Relaxed crystal structures

NiCoMn2O6 (R3), relaxed in r2SCAN+U:
{"group": "R3", "cell": {"a": 4.927, "c": 13.674}, "sites": [["Mn", "3a", 0, 0, 0.154], ["Mn", "3a", 0, 0, 0.8394], ["Co", "3a", 0, 0, 0.357], ["Ni", "3a", 0, 0, 0.6397], ["O", "9b", 0.3158, 0.0185, 0.2405], ["O", "9b", 0.6844, 0.9762, 0.752]]}

CoFe2GeO6 (R3), relaxed in r2SCAN+U:
{"group": "R3", "cell": {"a": 5.04, "c": 13.644}, "sites": [["Ge", "3a", 0, 0, 0.157], ["Fe", "3a", 0, 0, 0.8581], ["Fe", "3a", 0, 0, 0.3625], ["Co", "3a", 0, 0, 0.6455], ["O", "9b", 0.2958, 0.0112, 0.2516], ["O", "9b", 0.6702, 0.9811, 0.7584]]}

CdCoTc2O6 (R3), relaxed in r2SCAN+U:
{"group": "R3", "cell": {"a": 5.328, "c": 13.624}, "sites": [["Cd", "3a", 0, 0, 0.135], ["Tc", "3a", 0, 0, 0.8711], ["Tc", "3a", 0, 0, 0.3649], ["Co", "3a", 0, 0, 0.6591], ["O", "9b", 0.3322, 0.0362, 0.2817], ["O", "9b", 0.7385, 0.058, 0.7765]]}

CoFe2SnO6 (R3), relaxed in r2SCAN+U:
{"group": "R3", "cell": {"a": 5.175, "c": 13.924}, "sites": [["Sn", "3a", 0, 0, 0.153], ["Fe", "3a", 0, 0, 0.8624], ["Fe", "3a", 0, 0, 0.3612], ["Co", "3a", 0, 0, 0.6482], ["O", "9b", 0.3084, 0.0186, 0.2571], ["O", "9b", 0.6995, 0.0106, 0.7582]]}

CoFe2RuO6 (R3), relaxed in r2SCAN+U:
{"group": "R3", "cell": {"a": 5.085, "c": 13.873}, "sites": [["Ru", "3a", 0, 0, 0.159], ["Fe", "3a", 0, 0, 0.8566], ["Fe", "3a", 0, 0, 0.3619], ["Co", "3a", 0, 0, 0.648], ["O", "9b", 0.3057, 0.0122, 0.2539], ["O", "9b", 0.6854, 0.997, 0.7558]]}

CoFe2TcO6 (R32), relaxed in r2SCAN+U:
{"group": "R32", "cell": {"a": 5.103, "c": 27.73}, "sites": [["Tc", "6c", 0, 0, 0.0507], ["Fe", "6c", 0, 0, 0.1971], ["Co", "6c", 0, 0, 0.3028], ["Fe", "6c", 0, 0, 0.4486], ["O", "9d", 0.7066, 0, 0], ["O", "18f", 0.3142, 0.003, 0.2486], ["O", "9e", 0.6929, 0, 0.5]]}

CoFe2TcO6 (Pna21), relaxed in r2SCAN+U:
{"group": "Pna2_1", "cell": {"a": 5.219, "b": 8.869, "c": 9.434}, "sites": [["Fe", "4a", 0.192, 0.1523, 0.581], ["Tc", "4a", 0.6822, 0.0177, 0.795], ["Co", "4a", 0.8095, 0.1642, 0.2997], ["Fe", "4a", 0.193, 0.1487, -0.0115], ["O", "4a", 0.9508, 0.3384, 0.4208], ["O", "4a", 0.5126, 0.4883, 0.4266], ["O", "4a", 0.6442, 0.9918, 0.1958], ["O", "4a", 0.1586, 0.1551, 0.1853], ["O", "4a", 0.8419, 0.1656, 0.6688], ["O", "4a", 0.5389, 0.1675, 0.9283]]}
